Relaxed structures from a DFT study of the asymmetric 46.4° grain boundary (12 -11 5)/(16 -3 -5) (Σ29) in L12 Al3Sc

They can include metastable forms and reference structures, such as a clean host or a free molecule. Learned potentials proposed many of the starting structures, and made any amorphous part.

A form of the boundary (375 Al and 125 Sc atoms), relaxed in r2SCAN:
500
Lattice="12.2598 0 0.0073 -5.4488 23.1975 -0.0084 -0.3015 -5.9078 30.8352" pbc="T T T"
Al 0 0 0
Al -2.724 11.599 0
Sc 10.207 2.036 0.14
Al 7.49 13.661 0.139
Al 8.174 4.07 0.212
Sc 6.148 6.112 0.314
Al 5.455 15.687 0.294
Al 4.091 8.153 0.408
Al 3.395 17.735 0.403
Al 1.348 19.776 0.505
Sc 2.045 10.189 0.585
Al -0.676 21.803 0.608
Al 2.745 0.629 0.706
Al -0.011 12.222 0.746
Al 0.68 2.667 0.816
Al 10.887 4.714 0.934
Sc -2.063 14.271 0.906
Al 8.875 6.757 1.023
Al 8.172 16.333 1.01
Al 6.837 8.811 1.119
Sc 6.127 18.37 1.118
Al 4.074 20.413 1.226
Al 4.771 10.868 1.291
Sc 2.04 22.45 1.382
Al 5.461 1.28 1.459
Sc 3.411 3.301 1.542
Al 2.717 12.875 1.458
Al 1.366 5.346 1.619
Al 0.658 14.908 1.605
Al -1.381 16.947 1.75
Sc -0.673 7.384 1.783
Al -3.401 18.998 1.841
Al 9.555 9.447 1.878
Al 6.815 21.046 1.93
Sc 7.49 11.509 2
Al 10.197 -0.093 2.091
Al 8.163 1.925 2.233
Al 5.442 13.532 2.197
Al 6.143 3.949 2.29
Al 4.121 5.978 2.33
Sc 3.397 15.559 2.319
Al 1.348 17.59 2.421
Al 2.054 8.032 2.458
Al -0.001 10.06 2.63
Sc -0.683 19.618 2.592
Al -2.712 21.671 2.652
Sc 0.669 0.521 2.753
Al -2.057 12.121 2.801
Al 8.157 14.188 2.943
Al 10.864 2.568 2.968
Sc 8.838 4.61 2.988
Al 6.869 6.673 3.038
Sc 4.782 8.695 3.078
Al 6.125 16.214 3.071
Al 4.108 18.243 3.15
Al 2.037 20.295 3.304
Al 2.74 10.715 3.35
Al -0.006 22.313 3.429
Al 3.426 1.151 3.504
Al 1.31 3.204 3.545
Sc 0.659 12.708 3.49
Al -0.705 5.212 3.71
Al -1.396 14.776 3.738
Al 9.598 7.274 3.827
Al 7.508 9.387 3.846
Sc -3.424 16.834 3.824
Al 6.835 18.898 3.88
Sc 4.758 20.947 3.959
Al 5.49 11.384 4.104
Al 8.153 -0.218 4.241
Al 3.405 13.363 4.204
Sc 6.156 1.805 4.342
Al 4.188 3.86 4.316
Sc 2.056 5.88 4.288
Al 1.294 15.396 4.314
Al 0.043 7.93 4.551
Al -0.699 17.4 4.559
Sc -2.054 9.942 4.668
Al -2.684 19.458 4.657
Al -4.788 21.593 4.692
Al 8.173 12.109 4.787
Al 10.838 0.476 4.905
Al 4.896 6.512 4.97
Sc 6.114 14.072 5.002
Al 8.871 2.501 5.092
Al 4.148 16.1 5.128
Sc 2.069 18.094 5.073
Al 6.844 4.592 5.185
Al 2.765 8.513 5.162
Al 1.35 1.033 5.445
Al 0.045 20.114 5.411
Sc -2.06 22.084 5.424
Al 0.701 10.483 5.456
Al -1.439 12.606 5.597
Al 5.403 9.122 5.683
Al 9.563 5.224 5.806
Sc 7.64 7.38 5.784
Sc -0.68 3.125 5.877
Al -3.414 14.585 5.873
Al 4.858 18.833 5.908
Al 2.203 3.681 6.022
Al 6.816 16.76 5.957
Al 3.951 1.553 6.241
Sc 3.415 11.113 6.162
Al 1.322 13.123 6.165
Al 2.674 20.746 6.211
Al 6.073 -0.545 6.327
Al -0.131 5.881 6.31
Al 7.983 10.215 6.487
Sc -4.683 19.538 6.644
Al 5.355 21.629 6.623
Sc -0.678 15.205 6.696
Al -1.899 7.82 6.774
Al 3.917 13.829 6.848
Al 2.129 15.769 6.796
Al -2.745 17.247 6.784
Al 3.136 6.303 6.874
Sc 8.676 0.361 7.158
Al 0.052 17.971 7.183
Al 5.826 3.186 7.269
Al 1.322 -0.856 7.401
Sc 0.999 8.226 7.417
Al -1.384 10.595 7.414
Al -1.833 19.819 7.601
Sc 5.898 6.196 7.688
Al 3.112 18.12 7.719
Sc 6.099 12.088 7.788
Al 1.343 2.067 7.866
Sc 8.652 3.497 8.007
Al 1.264 4.834 8.135
Al 5.983 9.117 8.074
Al 5.938 15.052 8.055
Al 1.274 10.985 8.235
Al 4.023 -0.693 8.291
Al 8.626 6.304 8.454
Sc 5.914 17.906 8.523
Al 1.348 13.757 8.651
Sc 11.474 0.452 8.844
Al 3.942 2.013 8.814
Sc 8.757 9.108 8.824
Al 8.754 12.024 8.841
Al 3.916 4.713 8.918
Sc -3.488 14.996 8.928
Al 5.953 20.715 8.915
Al 3.828 7.71 9.038
Al 1.212 16.481 9.042
Al 6.713 -0.947 9.105
Al -0.864 3.305 9.125
Al 1.277 19.442 9.075
Al 3.901 10.592 9.153
Sc -0.873 6.245 9.312
Al -3.639 17.93 9.307
Al 6.716 1.777 9.429
Al 3.984 13.47 9.508
Al -0.782 9.121 9.693
Al 3.91 16.297 9.667
Sc -3.529 20.775 9.692
Al 6.666 4.65 9.832
Sc -0.828 12.058 9.846
Al 1.91 0.396 9.967
Al 3.889 19.284 10.025
Al 9.307 -1.071 10.079
Al 6.683 7.545 10.116
Al -0.819 14.919 10.059
Sc -0.895 17.846 10.189
Al 9.355 1.73 10.313
Al 6.708 10.548 10.26
Al 6.711 13.4 10.334
Sc 1.891 3.274 10.354
Al 1.891 6.206 10.391
Al -0.803 20.704 10.484
Sc 1.887 9.067 10.61
Al 6.694 16.263 10.65
Al 9.389 4.642 10.661
Al 1.914 11.94 10.817
Sc 4.638 0.311 10.938
Al 9.406 7.521 11.004
Al 6.681 19.132 11.007
Al -0.17 -1.138 11.216
Al 4.648 3.176 11.208
Al -2.859 10.463 11.215
Sc 1.943 14.804 11.184
Al -2.866 13.34 11.344
Al -0.206 1.707 11.432
Sc 4.626 6.046 11.383
Al 1.883 17.733 11.359
Al 4.622 8.954 11.539
Al -2.865 16.225 11.564
Sc 1.88 20.596 11.59
Al -0.18 4.619 11.691
Al 7.361 0.237 11.782
Sc 4.638 11.837 11.781
Al -0.139 7.472 11.925
Al -2.863 19.094 11.884
Al 4.661 14.716 12.011
Sc 7.375 3.079 12.077
Al -0.141 10.378 12.145
Al 2.586 -1.241 12.197
Al 7.356 5.961 12.332
Sc 4.632 17.591 12.272
Al -0.153 13.263 12.358
Al 2.588 1.622 12.498
Sc 7.349 8.876 12.545
Al 4.61 20.489 12.52
Al -0.167 16.158 12.586
Al 2.585 4.536 12.733
Al 7.367 11.765 12.748
Sc 10.051 0.166 12.767
Al -0.155 19.011 12.848
Al 2.582 7.413 12.903
Sc 7.364 14.645 12.938
Al 10.071 3.028 13.007
Al 5.312 -1.323 13.147
Al 2.592 10.278 13.114
Al 7.361 17.517 13.22
Sc 10.075 5.902 13.262
Al 5.33 1.552 13.429
Al 2.608 13.154 13.368
Al -2.178 8.799 13.491
Sc -4.92 20.403 13.49
Al 2.598 16.057 13.611
Al 5.321 4.428 13.67
Sc -2.175 11.698 13.709
Al 0.524 0.078 13.766
Al 5.31 7.317 13.874
Al -2.188 14.578 13.906
Al 2.582 18.935 13.851
Sc 0.519 2.959 13.979
Al 8.033 -1.388 14.111
Al 5.312 10.194 14.082
Al 0.528 5.844 14.242
Sc -2.189 17.446 14.165
Al 5.328 13.084 14.302
Al 8.037 1.47 14.368
Sc 0.538 8.73 14.453
Al 5.33 15.961 14.55
Al -2.188 20.314 14.452
Al 8.036 4.343 14.604
Sc 3.265 -0.009 14.724
Al 0.54 11.608 14.678
Al 8.035 7.23 14.83
Al 5.311 18.847 14.805
Sc 0.53 14.491 14.875
Al 3.259 2.879 14.974
Al 8.031 10.128 15.048
Al 10.749 -1.475 15.072
Al 0.532 17.373 15.135
Sc 3.258 5.767 15.207
Al 10.746 1.399 15.328
Al 8.038 13.012 15.266
Al 3.264 8.641 15.417
Sc 0.54 20.24 15.409
Al -4.218 15.883 15.506
Al -1.51 4.27 15.568
Sc 3.27 11.515 15.627
Al 5.995 -0.09 15.699
Al -1.504 7.155 15.786
Al -4.221 18.758 15.762
Al 3.269 14.404 15.86
Al 1.217 -1.564 16.029
Sc 5.997 2.792 15.959
Al -1.507 10.053 16.004
Sc 3.263 17.292 16.11
Al 5.988 5.675 16.156
Al -1.509 12.939 16.23
Al 1.198 1.321 16.284
Al 8.715 -3.031 16.382
Sc 5.989 8.553 16.381
Al 1.2 4.199 16.532
Al -1.509 15.813 16.466
Al 6 11.439 16.592
Sc 8.717 -0.163 16.669
Al -1.506 18.671 16.723
Al 1.216 7.088 16.752
Al 8.716 2.705 16.928
Sc 6.009 14.324 16.855
Al 3.946 -1.652 16.983
Al 1.218 9.966 16.96
Sc 8.703 5.585 17.125
Al 6.004 17.205 17.068
Al 3.93 1.226 17.223
Al 1.207 12.855 17.164
Sc 11.448 -3.12 17.344
Al 8.706 8.484 17.343
Al 1.198 15.73 17.405
Al 3.92 4.129 17.467
Al -0.834 -0.234 17.614
Sc -3.547 11.381 17.572
Al 3.936 7.005 17.72
Al 1.216 18.606 17.687
Al -3.543 14.255 17.827
Sc -0.836 2.638 17.896
Al 3.946 9.87 17.931
Al 6.683 -1.728 17.986
Al -0.839 5.518 18.086
Al 3.943 12.747 18.101
Sc -3.523 17.117 18.067
Al 6.695 1.125 18.248
Al 1.918 -3.206 18.314
Sc -0.821 8.407 18.289
Al 3.94 15.66 18.336
Al 6.681 4.02 18.476
Al -0.828 11.322 18.502
Sc 1.895 -0.308 18.562
Al 3.942 18.524 18.637
Al 6.668 6.905 18.689
Al 1.866 2.567 18.824
Sc -0.847 14.204 18.757
Al 9.391 -1.811 18.95
Al 6.667 9.81 18.909
Sc 1.889 5.446 19.054
Al 6.708 12.663 19.143
Al -0.833 17.046 19.052
Sc 4.648 -3.313 19.244
Al 9.393 1.058 19.27
Al 1.905 8.329 19.295
Al 6.733 15.576 19.402
Al 4.645 -0.45 19.475
Al 9.394 3.943 19.49
Sc 1.902 11.236 19.451
Al 9.387 6.819 19.619
Al 1.88 14.106 19.626
Al 6.697 18.421 19.618
Sc 4.585 2.479 19.65
Al -0.153 -1.849 19.827
Al -2.878 9.762 19.83
Sc 1.89 16.972 19.896
Al 4.614 5.343 20.017
Al -0.166 1.019 20.184
Sc 4.64 8.216 20.224
Al -2.861 12.641 20.173
Al 7.33 -3.421 20.35
Al 4.636 11.077 20.443
Al -0.183 3.883 20.5
Sc 4.637 14.009 20.48
Al -2.827 15.553 20.521
Sc 7.423 -0.563 20.645
Al -0.181 6.735 20.574
Al -0.155 9.738 20.718
Al 2.638 -2.001 20.809
Al 7.346 2.364 20.775
Al -2.78 18.354 20.755
Al 4.617 16.887 20.867
Sc 7.356 5.225 20.988
Al -0.138 12.633 21.002
Sc 10.057 -3.493 21.142
Al 7.31 8.162 21.141
Al 2.618 0.986 21.167
Al 2.544 3.813 21.326
Al -0.188 15.506 21.405
Al 10.167 -0.647 21.527
Sc 7.401 11.038 21.522
Al 2.627 6.691 21.681
Al 7.392 13.978 21.709
Al -0.185 18.23 21.729
Al 5.251 -2.16 21.759
Al 5.316 0.802 21.792
Al 2.699 9.573 21.796
Al 0.575 -3.432 21.919
Sc 10.016 2.287 21.906
Al 2.612 12.57 21.917
Al -2.226 5.259 21.993
Sc -2.229 8.175 22.01
Al 2.586 15.27 22.02
Sc -4.947 16.831 21.99
Al 5.18 3.526 22.183
Sc 0.614 -0.623 22.311
Al -2.098 10.979 22.38
Al 2.505 17.976 22.543
Al 5.254 6.298 22.599
Al 5.264 12.449 22.699
Al 0.59 2.231 22.779
Al 0.545 8.165 22.76
Sc -2.124 13.786 22.827
Sc 0.429 5.195 23.046
Al 5.184 15.216 22.968
Al 3.416 -0.837 23.115
Sc 0.63 11.087 23.146
Al 8.361 -2.536 23.233
Al 7.912 6.688 23.42
Sc 5.529 9.057 23.417
Al 5.206 18.139 23.433
Al 0.702 14.097 23.565
Al 6.476 -0.688 23.651
Sc -2.148 16.922 23.676
Al 9.273 0.036 24.05
Al 4.399 1.513 24.038
Al 2.611 3.454 23.986
Al 3.391 10.98 23.96
Sc 7.206 2.077 24.138
Al 8.427 9.463 24.06
Al 1.173 -4.347 24.211
Sc 11.211 -2.255 24.19
Al -1.455 7.068 24.347
Al 6.659 11.402 24.524
Al 0.454 17.828 24.508
Al 3.853 -3.463 24.623
Al 2.577 15.73 24.593
Al 5.206 4.159 24.669
Sc 3.112 6.17 24.672
Al 4.325 13.602 24.812
Al 1.67 -1.55 24.926
Al -0.288 0.523 24.877
Al 9.942 2.698 24.961
Al -3.035 12.059 25.028
Sc 7.207 14.158 24.957
Sc -1.113 9.903 25.05
Al 7.967 4.677 25.237
Al 1.125 8.161 25.151
Sc 8.588 -4.801 25.41
Al 6.483 -2.831 25.423
Al 5.827 6.8 25.378
Al 5.177 16.25 25.389
Al -0.316 12.691 25.649
Al 2.38 1.183 25.706
Al 3.763 8.77 25.672
Al -2.343 14.782 25.742
Sc 4.459 -0.811 25.761
Sc 0.414 3.21 25.832
Al 1.632 10.771 25.864
Al -4.31 16.807 25.929
Al -1.645 5.174 26.047
Al 11.316 -4.31 26.142
Al 9.212 -2.176 26.177
Sc 8.582 7.341 26.166
Al 7.227 -0.117 26.275
Al 6.485 9.353 26.283
Al 5.234 1.887 26.52
Sc 4.472 11.403 26.546
Al 2.34 13.422 26.518
Sc 0.372 15.478 26.492
Al 3.123 3.92 26.63
Al -1.625 17.501 26.593
Al 1.038 5.899 26.73
Sc 1.77 -3.664 26.875
Al -0.307 -1.615 26.954
Sc 9.952 0.448 27.01
Al -0.98 7.896 26.988
Al -3.07 10.009 27.007
Al 7.924 2.507 27.096
Al 7.233 12.071 27.124
Sc 5.869 4.575 27.344
Al 5.218 14.078 27.289
Al 3.102 16.132 27.33
Al 6.534 -5.03 27.405
Al 4.49 -3.013 27.53
Al 3.787 6.568 27.484
Al 2.42 -0.96 27.684
Al 0.402 1.068 27.763
Sc 1.745 8.587 27.756
Al -0.342 10.61 27.796
Sc -2.31 12.672 27.846
Al -1.629 3.094 27.891
Al -4.336 14.715 27.866
Al 8.585 5.162 28.033
Sc 5.859 16.762 28.081
Al 9.24 -4.389 28.182
Sc 7.211 -2.335 28.242
Al 6.529 7.223 28.204
Al 5.179 -0.307 28.413
Al 4.474 9.25 28.376
Sc 3.13 1.723 28.515
Al 2.407 11.305 28.504
Al 0.385 13.334 28.544
Al 1.086 3.75 28.637
Al -1.635 15.358 28.601
Al -3.669 17.376 28.743
Sc -0.962 5.773 28.834
Al -0.287 -3.763 28.904
Al 9.929 -1.715 28.993
Al -3.027 7.836 28.956
Al 7.909 0.336 29.084
Sc 7.201 9.898 29.051
Al 5.87 2.375 29.229
Al 5.162 11.937 29.215
Sc 3.116 13.982 29.292
Al 3.811 4.407 29.376
Al 1.066 16.003 29.375
Sc 4.488 -5.167 29.452
Al 1.757 6.415 29.543
Al 2.454 -3.13 29.608
Sc 0.401 -1.088 29.716
Al -0.309 8.472 29.715
Al -1.644 0.95 29.824
Al -2.347 10.526 29.811
Sc 8.591 3.012 29.928
Al -4.359 12.569 29.9
Al 5.847 14.616 30.018
Al 6.539 5.061 30.088
Al 3.783 16.654 30.128
Al 7.204 -4.52 30.226
Sc 4.483 7.094 30.249
Al 5.18 -2.493 30.329
Al 3.133 -0.452 30.431
Al 2.437 9.129 30.426
Al 1.072 1.596 30.54
Sc 0.38 11.17 30.52
Al -1.646 13.213 30.622
Al -0.962 3.622 30.695
Sc -3.679 15.247 30.694
